Relaxed surfaces of NaAc5Se8 (I-4)

Miller indices refer to the conventional cell with roughly a = 9.4 Å, c = 9.4 Å. A slab's termination, or an adsorbate's site, needn't be the most stable one. Unless it was free, the lattice is the bulk crystal's, which may come from another functional.

A (001) slab (15 Ac, 3 Na and 24 Se atoms), relaxed in r2SCAN+rVV10 with the first 16 atoms held:
42
Lattice="9.3187 0 0 0 9.3187 0 0 0 29.8279" pbc="T T F"
Se 6.317 3.949 12.576
Se 3.002 5.37 12.576
Ac 0 4.659 13.123
Se 0.711 1.657 13.671
Se 8.608 7.661 13.671
Ac 6.972 1.209 14.252
Ac 2.347 8.11 14.252
Se 3.973 1.641 15.026
Se 5.346 7.678 15.026
Na 4.659 4.659 15.461
Se 7.678 3.973 15.897
Se 1.641 5.346 15.897
Ac 1.209 2.347 16.671
Ac 8.11 6.972 16.671
Se 7.661 0.711 17.252
Se 1.657 8.608 17.252
Se 7.592 1.292 7.767
Ac 5.067 0.164 8.599
Se 5.195 6.423 8.91
Se 4.046 3 9.028
Ac 7.092 3.711 9.505
Ac 2.261 5.637 9.69
Na 9.149 0.17 10.222
Se 8.645 6.392 10.349
Se 0.704 3.074 10.47
Se 2.889 8.626 11.053
Se 6.327 0.675 11.306
Ac 3.406 2.256 11.913
Ac 5.883 6.982 11.902
Ac 4.662 0.001 17.621
Se 3.954 2.973 18.256
Se 5.361 6.344 18.254
Ac 6.984 3.559 19.022
Ac 2.333 5.759 19.013
Na 9.31 0.002 19.683
Se 0.69 2.939 19.812
Se 8.633 6.379 19.806
Se 6.281 0.953 20.643
Se 3.036 8.347 20.66
Ac 3.402 2.033 21.032
Ac 5.921 7.274 21.032
Se 4.706 4.633 21.591

A (112) slab (15 Ac, 3 Na and 24 Se atoms), relaxed in r2SCAN+rVV10 with the first 18 atoms held:
42
Lattice="8.0799 0 0 0 13.1787 0 0 0 27.0919" pbc="T T F"
Se 1.085 8.264 11.477
Se 5.056 1.649 11.565
Se 3.76 10.559 11.713
Se 7.712 12.509 11.788
Se 2.177 4.915 12.252
Se 6.157 4.94 12.346
Ac 0.005 2.514 12.765
Ac 4.018 7.394 12.845
Se 6.445 9.209 13.618
Se 2.363 0.669 13.726
Ac 1.318 10.664 13.697
Ac 5.291 12.374 13.749
Ac 4.002 3.295 14.217
Na 8.041 6.589 14.217
Se 6.459 1.674 15.29
Se 2.35 8.238 15.378
Se 1.054 3.969 15.527
Se 5.006 5.92 15.601
Se 6.157 3.533 8.059
Se 2.096 6.317 8.106
Se 0.666 11.336 8.522
Se 4.837 11.567 8.497
Ac 6.815 0.7 9.019
Ac 2.754 9.221 8.971
Ac 3.826 4.267 9.718
Ac 7.896 5.459 9.763
Se 1.185 2.459 9.871
Se 5.215 7.313 9.877
Na 2.711 12.998 10.125
Ac 6.698 9.964 10.337
Se 7.664 11.386 16.444
Ac 5.543 8.891 16.582
Se 3.632 11.584 16.587
Ac 1.411 0.958 16.7
Ac 6.691 4.04 17.457
Ac 2.593 5.709 17.489
Se 3.84 2.846 17.624
Na 5.662 0.344 17.822
Se 7.875 7.118 17.948
Ac 1.626 9.643 17.941
Se 7.9 1.876 19.03
Se 3.88 8.018 19.023

A (100) slab (30 Ac, 6 Na and 48 Se atoms), relaxed in r2SCAN+rVV10 with the first 32 atoms held:
84
Lattice="9.352 0 0 0 18.6374 0 0 0 29.754" pbc="T T F"
Se 4.241 1.641 12.535
Se 4.241 10.96 12.535
Se 7.561 3.002 12.559
Se 7.561 12.321 12.559
Ac 1.209 2.313 13.057
Ac 1.209 11.631 13.057
Se 1.791 5.37 13.506
Se 0.435 8.632 13.489
Se 1.791 14.689 13.506
Se 0.435 17.951 13.489
Ac 8.143 5.868 14.196
Ac 3.467 8.11 14.161
Ac 8.143 15.187 14.196
Ac 3.467 17.429 14.161
Se 5.111 5.346 14.867
Se 6.467 8.608 14.851
Se 5.111 14.665 14.867
Se 6.467 17.927 14.851
Ac 5.885 2.347 15.299
Ac 5.885 11.666 15.299
Se 2.885 1.657 15.797
Se 8.917 3.019 15.821
Se 2.885 10.976 15.797
Se 8.917 12.337 15.821
Na 0 0 16.508
Ac 2.338 4.659 16.508
Na 0 9.319 16.508
Ac 2.338 13.978 16.508
Se 8.917 6.3 17.195
Se 2.885 7.661 17.219
Se 8.917 15.619 17.195
Se 2.885 16.98 17.219
Se 2.77 8.188 8.026
Se 2.77 17.506 8.026
Ac 5.432 7.066 8.628
Ac 5.432 16.385 8.628
Se 5.281 4.082 8.693
Se 5.281 13.401 8.693
Se 6.427 0.628 8.926
Se 6.427 9.947 8.926
Ac 3.493 1.573 9.463
Ac 3.493 10.892 9.463
Ac 8.095 3.295 9.613
Ac 8.095 12.613 9.613
Se 1.693 4.078 10.077
Se 1.693 13.396 10.077
Se 0.478 0.78 10.309
Se 0.478 10.098 10.309
Ac 1.402 7.11 10.604
Ac 1.402 16.429 10.604
Se 7.772 6.34 10.802
Se 7.772 15.659 10.802
Se 4.371 7.506 11.367
Se 4.371 16.825 11.367
Ac 7.09 9.256 11.831
Ac 7.09 18.575 11.831
Na 4.624 4.592 11.858
Na 4.624 13.91 11.858
Ac 5.891 6.968 17.655
Ac 5.891 16.287 17.655
Se 5.156 3.987 18.039
Se 5.156 13.306 18.039
Se 6.512 0.635 18.118
Se 6.512 9.954 18.118
Ac 8.095 3.352 19.028
Ac 8.095 12.671 19.028
Ac 3.583 1.425 19.129
Ac 3.583 10.744 19.129
Se 1.819 4.05 19.574
Se 1.819 13.369 19.574
Ac 1.224 7.04 19.714
Ac 1.224 16.359 19.714
Se 0.41 0.653 19.958
Se 0.41 9.972 19.958
Se 7.653 6.166 20.528
Se 7.653 15.485 20.528
Se 4.16 7.909 20.581
Se 4.16 17.228 20.581
Na 4.825 5.038 20.898
Na 4.825 14.357 20.898
Ac 6.948 9.113 21.026
Ac 6.948 18.431 21.026
Se 5.777 2.433 21.345
Se 5.777 11.752 21.345

A (110) slab (20 Ac, 4 Na and 32 Se atoms), relaxed in r2SCAN+rVV10 with the first 18 atoms held:
56
Lattice="8.0799 0 0 -2.7445 15.2535 0 0 0 28.9787" pbc="T T F"
Se -0.821 5.685 12.84
Se 3.158 5.779 12.815
Se 1.846 13.311 12.84
Se -2.254 13.406 12.815
Ac 2.75 0.469 13.685
Ac 5.418 8.095 13.685
Se 0.329 2.429 13.82
Se 2.997 10.056 13.82
Na 5.374 3.813 14.489
Na -0.038 11.44 14.489
Se 5.678 0.491 15.159
Se 0.266 8.118 15.159
Ac 1.317 5.185 15.294
Ac 3.985 12.812 15.294
Se 2.985 2.652 16.138
Se 5.653 10.279 16.138
Se 4.25 6.554 16.164
Se -1.162 14.181 16.164
Na 5.143 14.843 8.411
Se 3.088 4.325 8.607
Se 5.807 12.009 8.567
Ac 4.131 1.603 9.033
Ac -1.246 9.19 9
Se 6.902 2.655 9.507
Se -0.02 6.521 9.489
Se 1.496 10.343 9.546
Se 2.673 14.149 9.506
Se 1.624 0.59 10.448
Ac 5.307 5.283 10.476
Se 4.331 8.269 10.503
Ac -0.066 12.835 10.531
Ac 1.232 3.896 11.016
Ac 3.936 11.455 11.051
Ac 1.337 8.131 11.939
Ac 6.716 0.518 12.025
Se 4.268 2.518 11.972
Se -1.123 10.161 11.964
Ac -0.038 1.464 16.959
Se 6.937 4.404 16.992
Ac 2.627 9.048 17.033
Se 1.554 12.073 17.034
Ac 6.681 7.721 17.932
Ac 4.031 0.088 17.958
Se 1.54 6.279 18.443
Ac 4.05 4.364 18.488
Ac -1.39 11.918 18.467
Se 4.212 13.908 18.569
Se 0.482 9.627 19.427
Se 5.966 1.998 19.475
Se 1.935 2.153 19.479
Se 4.583 9.791 19.483
Ac -0.176 4.296 19.941
Ac 2.452 11.795 19.987
Se 5.64 6.134 20.361
Se 0.166 13.744 20.42
Na 0.444 0.058 20.575

A (211) slab (15 Ac, 3 Na and 24 Se atoms), relaxed in r2SCAN+rVV10 with the first 17 atoms held:
42
Lattice="8.0799 0 0 0.0384 13.2021 0 0 0 27.1826" pbc="T T F"
Se 1.575 2.411 11.488
Se 6.971 4.735 11.707
Se 2.985 6.745 11.669
Se 4.591 12.372 12.234
Se 0.49 12.303 12.303
Ac 6.708 1.613 12.726
Ac 2.75 9.862 12.706
Se 4.25 3.352 13.595
Se 0.329 8.095 13.567
Ac 1.317 4.971 13.665
Na 5.374 6.562 13.678
Ac 2.624 0.744 14.127
Ac 6.724 10.67 14.213
Se 0.266 2.498 15.246
Se 4.281 9.004 15.295
Se 5.653 0.136 15.476
Se 1.597 11.328 15.513
Se 4.848 10.765 7.794
Se 1.99 5.56 8.474
Se 5.986 5.857 8.509
Ac 3.924 8.145 8.854
Ac 7.962 3.558 9.098
Se 5.78 1.508 9.606
Se 1.402 9.915 9.641
Na 3.123 12.408 9.612
Ac 6.697 11.574 9.911
Ac 4.06 4.142 10.473
Ac 8.087 7.346 10.467
Se 5.638 9.063 11.29
Se 7.167 5.697 15.878
Se 3.165 5.592 16.461
Ac 5.252 3.062 16.575
Ac 1.335 8.265 16.87
Na 0.014 0.132 17.368
Se 2.823 1.362 17.44
Se 6.916 10.176 17.376
Ac 4.068 11.591 17.444
Ac 5.498 7.502 17.872
Ac 0.875 4.062 18.009
Se 6.799 2.287 18.931
Se 3.24 9.214 19.02
Se 0.041 6.724 19.207

A (213) slab (25 Ac, 5 Na and 40 Se atoms), relaxed in r2SCAN+rVV10 with the first 31 atoms held:
70
Lattice="8.0799 0 0 -2.7061 20.1325 0 0 0 29.8232" pbc="T T F"
Ac 1.318 12.54 12.324
Se 6.445 11.096 12.522
Se 7.712 1.049 12.596
Se 1.054 19.253 12.892
Ac 0.005 4.361 12.953
Se -1.621 16.954 13.095
Na -0.038 8.637 13.607
Se 2.363 2.731 14.246
Ac 4.002 5.402 14.231
Se 2.35 10.476 14.434
Ac 5.291 1.288 14.547
Se -0.529 13.813 14.49
Se 3.451 13.856 14.578
Ac 1.312 16.36 14.603
Ac -1.388 19.732 14.82
Se 3.739 18.288 15.018
Se 5.006 8.242 15.093
Se 1.054 6.313 15.389
Ac 5.379 11.553 15.449
Se 6.459 4.014 15.591
Na 5.335 15.829 16.103
Se -0.343 9.924 16.742
Ac 1.295 12.594 16.727
Se -0.356 17.668 16.931
Se 7.551 0.873 16.986
Ac 2.585 8.48 17.043
Se 3.451 0.916 17.074
Ac 1.312 3.42 17.1
Ac 6.692 6.792 17.316
Se 3.739 5.348 17.515
Se 2.3 15.434 17.589
Se 6.264 4.553 8.207
Se 5.191 8.415 9.137
Ac 6.503 11.205 9.493
Se 2.154 19.648 9.514
Ac 6.924 1.835 9.613
Se -2.022 19.368 9.595
Ac -0.218 6.881 9.686
Se 1.272 3.835 10.033
Ac 4.045 5.306 9.976
Se -0.554 14.091 10.073
Se 0.941 9.742 10.328
Se 3.759 12.095 10.471
Ac 0.113 17.482 10.468
Na 2.724 1.236 10.976
Se 2.497 15.727 11.667
Ac 3.97 18.437 11.715
Se 5.111 3.216 11.884
Se 2.103 6.686 12.002
Ac 3.901 9.213 11.962
Se 6.12 6.662 12.127
Ac 5.313 14.196 12.181
Se -1.716 13.53 17.802
Se 3.746 11.248 18
Ac 2.797 18.532 17.978
Na 5.283 2.989 18.498
Ac -1.053 19.906 19.249
Se -0.345 4.745 19.263
Ac -0.202 15.689 19.407
Se 4.743 8.066 19.529
Ac -1.399 10.597 19.621
Se 5.132 17.168 19.609
Se 0.835 8.273 19.7
Ac 3.958 13.946 19.768
Se 1.08 12.837 20.029
Se 2.551 2.651 20.06
Ac 2.437 5.724 20.201
Se 1.103 18.246 20.484
Na 2.89 10.303 20.684
Se 5.111 12.065 21.67

A (121) slab (15 Ac, 3 Na and 24 Se atoms), relaxed in r2SCAN+rVV10 with the first 16 atoms held:
42
Lattice="8.0799 0 0 -0.0384 13.2021 0 0 0 27.1296" pbc="T T F"
Se 5.64 10.005 11.616
Se 1.544 8.148 11.707
Se 7.258 2.46 12.2
Se 3.158 2.555 12.224
Na 5.374 0.016 12.694
Ac 1.311 5.026 12.679
Se 2.947 11.389 13.544
Se 6.949 6.798 13.577
Ac 4.002 8.269 13.646
Ac 7.998 9.917 13.695
Ac 1.317 0.803 14.077
Ac 5.418 4.128 14.134
Se 2.997 5.759 15.23
Se 6.932 12.429 15.264
Se 0.266 3.412 15.423
Se 4.25 1.555 15.513
Se 7.137 1.262 7.989
Se 4.627 9.088 8.377
Se 0.522 9.479 8.469
Ac 6.488 11.555 8.896
Na 2.493 7.119 9.006
Se 3.95 0.22 9.508
Se 0.215 4.826 9.643
Ac 1.262 1.719 9.874
Ac 5.482 3.043 9.899
Ac 6.752 7.561 10.128
Ac 2.711 10.643 10.304
Se 4.343 5.729 11.187
Se 0.264 12.388 11.322
Se 1.751 9.026 15.903
Se 5.792 9.066 16.286
Na 7.788 6.41 16.592
Ac 3.953 11.636 16.707
Ac 6.699 1.696 17.404
Ac 2.627 3.436 17.43
Se 1.504 0.403 17.471
Se 5.446 4.586 17.569
Ac 3.48 7.49 17.937
Ac 0.013 10.858 17.889
Se 1.367 5.659 18.882
Se 5.811 12.537 18.981
Se 2.676 10.131 19.147

A (231) slab (25 Ac, 5 Na and 40 Se atoms), relaxed in r2SCAN+rVV10 with the first 31 atoms held:
70
Lattice="8.0799 0 0 2.6293 20.1734 0 0 0 29.6756" pbc="T T F"
Ac 4.002 9.737 12.273
Se 8.307 18.267 12.443
Se 6.949 8.279 12.483
Na 5.374 1.452 12.896
Se 4.211 16.46 12.882
Se 6.932 14.127 13.076
Ac 5.418 5.762 13.534
Ac 1.317 2.486 14.104
Se 5.614 19.989 14.075
Se 2.997 7.571 14.302
Se 1.846 10.968 14.44
Se 5.826 11.065 14.446
Ac 3.979 13.578 14.426
Ac 2.586 18.572 14.501
Ac 6.669 16.945 14.764
Se 8.346 5.302 14.934
Se 9.616 15.487 14.974
Se 4.25 3.495 15.373
Na 8.041 8.66 15.387
Se 6.971 1.162 15.568
Ac 8.086 12.97 16.025
Se 5.653 7.024 16.566
Ac 3.985 9.694 16.596
Se 5.665 14.779 16.793
Ac 4.018 0.613 16.917
Se 4.514 18.176 16.931
Se 8.493 18.274 16.937
Ac 2.624 5.607 16.992
Ac 6.708 3.98 17.255
Se 2.934 12.51 17.426
Se 1.575 2.522 17.465
Se 7.131 1.739 8.061
Se 8.179 5.495 9.07
Ac 6.869 8.288 9.43
Se 7.274 16.677 9.442
Se 3.162 17.113 9.426
Ac 9.133 19.229 9.484
Ac 5.477 3.845 9.624
Se 3.924 0.998 9.722
Ac 1.242 2.528 9.846
Se 5.807 11.012 10.01
Se 1.567 9.175 10.394
Na 5.16 14.579 10.372
Se 4.424 6.754 10.491
Ac 5.363 18.55 10.984
Ac 9.417 15.594 11.46
Se 2.777 12.881 11.559
Se 0.307 0.322 11.728
Ac 1.38 6.37 11.859
Se 7.235 3.686 12.033
Se 3.19 3.835 11.956
Ac 8.052 11.347 12.037
Se 1.52 8.454 17.948
Se 6.872 10.686 17.866
Na 2.538 15.639 17.894
Ac 0.075 0.036 18.425
Ac 6.25 17.022 19.113
Se 5.856 1.791 19.18
Ac 6.595 7.863 19.36
Ac 5.271 12.952 19.379
Se 8.116 14.079 19.353
Se 8.511 5.417 19.468
Se 4.459 5.5 19.62
Ac 9.313 11.235 19.67
Se 5.396 19.871 19.879
Na 3.279 2.659 20.068
Se 4.1 9.908 20.133
Se 4.105 15.457 20.397
Ac 2.365 7.38 20.714
Se 8.212 9.194 21.622

A (211) slab (30 Ac, 6 Na and 48 Se atoms), relaxed in r2SCAN+rVV10 with the first 34 atoms held:
84
Lattice="13.2022 0 0 -0.047 16.1596 0 0 0 27.257" pbc="T T F"
Se 2.416 3.806 11.525
Se 2.392 11.886 11.525
Se 6.754 2.408 11.707
Se 4.732 6.497 11.744
Se 6.73 10.488 11.707
Se 4.708 14.577 11.744
Se 12.386 0.819 12.271
Se 12.305 4.919 12.34
Se 12.362 8.899 12.271
Se 12.281 12.999 12.34
Ac 9.87 2.652 12.743
Ac 9.846 10.732 12.743
Ac 1.609 6.751 12.763
Ac 1.586 14.831 12.763
Se 3.364 1.134 13.632
Se 8.096 5.068 13.604
Se 3.34 9.213 13.632
Se 8.073 13.148 13.604
Na 6.578 0.019 13.715
Ac 4.975 4.071 13.702
Na 6.554 8.099 13.715
Ac 4.952 12.151 13.702
Ac 0.752 2.752 14.164
Ac 0.729 10.832 14.164
Ac 10.666 6.761 14.25
Ac 10.643 14.841 14.25
Se 9.017 1.119 15.332
Se 2.498 5.115 15.283
Se 8.993 9.199 15.332
Se 2.475 13.195 15.283
Se 0.129 7.801 15.513
Se 0.106 15.881 15.513
Se 11.333 3.81 15.55
Se 11.309 11.89 15.55
Se 0.426 4.598 8.079
Se 0.403 12.678 8.079
Se 5.469 3.506 8.52
Se 5.747 7.537 8.487
Se 5.445 11.586 8.52
Se 5.724 15.617 8.487
Ac 7.809 1.629 8.932
Ac 7.785 9.709 8.932
Ac 3.149 5.442 8.972
Ac 3.125 13.521 8.972
Se 9.807 3.875 9.631
Se 9.783 11.955 9.631
Ac 11.903 6.335 9.755
Se 1.494 7.902 9.759
Ac 11.879 14.415 9.755
Se 1.47 15.982 9.759
Na 0.084 2.585 10.07
Na 0.06 10.665 10.07
Ac 7.252 5.493 10.393
Ac 7.229 13.572 10.393
Ac 4.093 1.306 10.548
Ac 4.07 9.386 10.548
Se 9.269 7.821 10.792
Se 9.245 15.901 10.792
Se 5.806 2.342 16.039
Se 5.782 10.422 16.039
Ac 8.352 4.176 16.641
Se 5.786 6.084 16.574
Ac 8.328 12.255 16.641
Se 5.762 14.164 16.574
Ac 3.049 7.953 16.973
Ac 3.026 16.032 16.973
Se 1.204 2.411 17.391
Na 13.163 5.305 17.427
Se 1.181 10.491 17.391
Na 13.139 13.384 17.427
Ac 11.493 1.295 17.479
Se 9.98 6.647 17.507
Ac 11.47 9.375 17.479
Se 9.957 14.727 17.507
Ac 7.243 0.392 17.955
Ac 3.774 3.89 18.041
Ac 7.219 8.471 17.955
Ac 3.751 11.97 18.041
Se 9.182 2.502 18.993
Se 9.159 10.582 18.993
Se 2.12 6.135 19.057
Se 2.096 14.215 19.057
Se 4.68 1.231 19.267
Se 4.656 9.311 19.267

A (233) slab (30 Ac, 6 Na and 48 Se atoms), relaxed in r2SCAN+rVV10 with the first 32 atoms held:
84
Lattice="13.2022 0 0 -0.0235 15.4584 0 0 0 29.2101" pbc="T T F"
Se 5.738 14.077 12.53
Se 12.281 6.366 12.62
Se 0.129 0.28 12.821
Se 4.708 8.033 12.878
Ac 0.729 3.581 13.14
Ac 4.042 11.242 13.199
Se 9.076 9.3 13.288
Se 8.993 1.585 13.352
Ac 4.952 4.957 13.387
Na 13.132 12.67 13.392
Se 8.073 5.873 13.793
Ac 3.222 15.44 13.843
Ac 1.586 7.752 13.89
Se 9.918 13.681 13.869
Se 12.339 9.864 14.52
Se 5.68 2.153 14.609
Se 6.707 11.525 14.811
Se 11.309 3.82 14.867
Ac 7.306 14.827 15.129
Ac 10.643 7.028 15.189
Se 2.475 5.087 15.278
Se 2.369 12.831 15.341
Ac 11.553 0.744 15.377
Na 6.531 8.456 15.382
Se 1.472 1.66 15.783
Ac 9.823 11.227 15.833
Ac 8.187 3.538 15.88
Se 3.317 9.467 15.859
Se 5.738 5.65 16.509
Se 12.258 13.398 16.599
Se 0.106 7.312 16.8
Se 4.685 15.065 16.857
Se 3.309 11.45 8.062
Se 4.204 1.071 8.623
Se 5.295 6.866 8.628
Se 12.609 14.653 8.602
Se 0.199 8.832 8.849
Ac 0.631 11.933 9.273
Ac 4.321 4.121 9.405
Ac 5.012 13.576 9.417
Na 12.827 5.978 9.629
Ac 3.203 8.746 9.696
Se 8.033 14.39 9.844
Ac 1.472 0.803 9.975
Se 9.88 6.854 9.992
Se 12.267 2.896 10.479
Se 5.849 10.591 10.601
Se 6.82 4.232 10.931
Se 11.151 12.06 10.92
Ac 7.173 7.602 10.99
Ac 10.727 15.197 10.965
Se 2.404 5.784 11.226
Se 2.508 13.611 11.246
Na 6.64 1.246 11.404
Ac 11.6 9.091 11.371
Ac 9.881 4.322 11.827
Se 1.48 10.159 11.939
Ac 8.163 12.039 11.914
Se 3.345 2.455 11.963
Se 9.077 0.797 17.231
Ac 4.12 3.029 17.193
Na 0.224 4.137 17.25
Se 8.948 8.553 17.289
Ac 0.691 10.625 17.268
Ac 4.786 11.814 17.335
Ac 1.61 14.766 17.743
Ac 2.975 7.111 18.024
Se 7.826 12.766 18.047
Se 10.132 5.155 18.058
Se 12.377 1.051 18.764
Se 6.888 3.179 18.963
Ac 7.378 6.295 18.99
Se 5.569 8.963 18.965
Se 11.118 10.866 19.012
Ac 10.518 13.986 19.096
Na 6.806 0.091 19.157
Se 2.458 4.415 19.195
Se 2.474 12.336 19.187
Ac 11.637 7.777 19.339
Ac 9.806 2.446 19.705
Se 1.194 8.793 19.813
Ac 8.182 10.181 19.771
Se 9.015 0.025 21.142
Se 9.109 7.694 21.131

A (110) slab (10 Ac, 2 Na and 16 Se atoms), relaxed in r2SCAN+rVV10 with the first 11 atoms held:
28
Lattice="8.0799 0 0 -2.6677 7.6268 0 0 0 28.3092" pbc="T T F"
Se 4.303 3.214 11.869
Ac 5.369 6.175 11.975
Se 1.582 1.073 12.815
Se 0.317 4.974 12.84
Ac 6.729 2.441 13.685
Se 3.01 7.135 13.82
Na 2.706 3.813 14.489
Se 5.741 5.197 15.159
Ac 0.083 7.158 15.294
Se 4.591 1.942 16.138
Se 0.49 1.848 16.164
Na -2.215 7.567 8.379
Se 2.897 1.486 8.547
Ac 5.179 3.378 8.974
Se -0.751 5.443 9.445
Se 3.258 5.65 9.441
Se 6.978 1.342 10.361
Ac 1.373 3.316 10.528
Ac 1.364 7.534 11.097
Se 1.652 5.123 16.965
Ac 4.098 7.13 17.134
Ac 6.664 3.768 17.996
Se -0.997 6.993 18.424
Ac 2.648 2.384 18.503
Se 4.221 4.922 19.444
Se 5.402 1.128 19.478
Ac 1.479 6.075 19.992
Se 0.444 3.321 20.361

A (501) slab (30 Ac, 6 Na and 48 Se atoms), relaxed in r2SCAN+rVV10 with the first 33 atoms held:
84
Lattice="9.3187 0 0 4.6594 23.8397 0 0 0 26.7747" pbc="T T F"
Se 3.949 0.522 11.556
Se 10.96 12.554 11.563
Ac 8.11 21.284 11.645
Se 8.632 18.18 11.712
Se 6.317 6.366 11.755
Se 5.37 19.513 11.96
Se 12.321 15.815 12.189
Na 4.659 12.847 12.322
Ac 11.631 18.855 12.287
Ac 1.209 2.037 12.526
Ac 7.006 9.211 12.83
Ac 9.319 15.14 12.779
Se 7.678 12.286 12.91
Se 10.005 8.367 13.102
Se 3.949 9.693 13.383
Se 10.96 21.726 13.391
Se 3.973 3.512 13.54
Ac 3.451 6.616 13.473
Se 6.317 15.538 13.583
Se 10.029 4.845 13.788
Se 7.661 1.147 14.017
Ac 6.972 4.187 14.114
Na 4.659 22.018 14.15
Ac 10.528 11.209 14.353
Ac 4.659 0.472 14.607
Ac 7.006 18.382 14.658
Se 7.678 21.457 14.738
Se 10.005 17.539 14.93
Se 6.3 7.057 15.219
Se 3.949 18.865 15.211
Ac 3.451 15.788 15.301
Se 1.657 0.869 15.411
Se 3.973 12.684 15.367
Se 7.913 5.719 7.97
Se 13.581 23.645 7.962
Se 10.583 11.855 8.128
Ac 8.125 2.756 8.171
Se 5.418 1.503 8.408
Se 7.47 21.068 8.607
Ac 2.552 0.319 8.815
Na 9.688 18.629 8.918
Ac 5.857 7.592 9.087
Se 12.706 17.742 9.103
Ac 4.527 20.72 9.168
Ac 11.701 14.464 9.27
Se 5.302 13.897 9.499
Se 1.628 3.176 9.582
Se 8.726 15.254 9.737
Ac 7.931 12.184 9.76
Se 8.549 8.961 9.905
Se 10.916 21.013 9.998
Se 5.295 10.325 10.118
Se 3.023 6.821 10.237
Ac 2.208 9.859 10.358
Na 4.558 3.518 10.471
Ac 9.381 5.951 10.722
Ac 5.904 16.612 10.679
Ac 6.959 0.024 10.849
Se 7.727 3.103 11.157
Se 5.31 23.039 11.347
Se 7.706 10.251 15.784
Se 9.971 13.992 15.824
Ac 6.933 13.233 15.956
Na 9.565 7.814 16.053
Ac 10.533 20.449 16.165
Ac 4.705 9.69 16.434
Ac 2.066 3.637 16.529
Se 3.099 6.587 16.829
Se 5.155 2.861 16.858
Se 6.269 16.171 17.009
Se 8.427 4.27 17.094
Ac 8.011 1.053 17.178
Se 11.151 10.26 17.318
Se 9.969 23.184 17.432
Na 9.204 16.633 17.559
Se 13.323 21.624 17.568
Ac 6.932 22.634 17.616
Ac 5.813 5.545 17.712
Se 7.763 19.535 17.806
Ac 2.753 12.983 18.117
Ac 4.836 18.551 18.105
Se 12.046 16.258 18.364
Se 5.487 11.921 18.499
Se 1.222 1.465 18.808
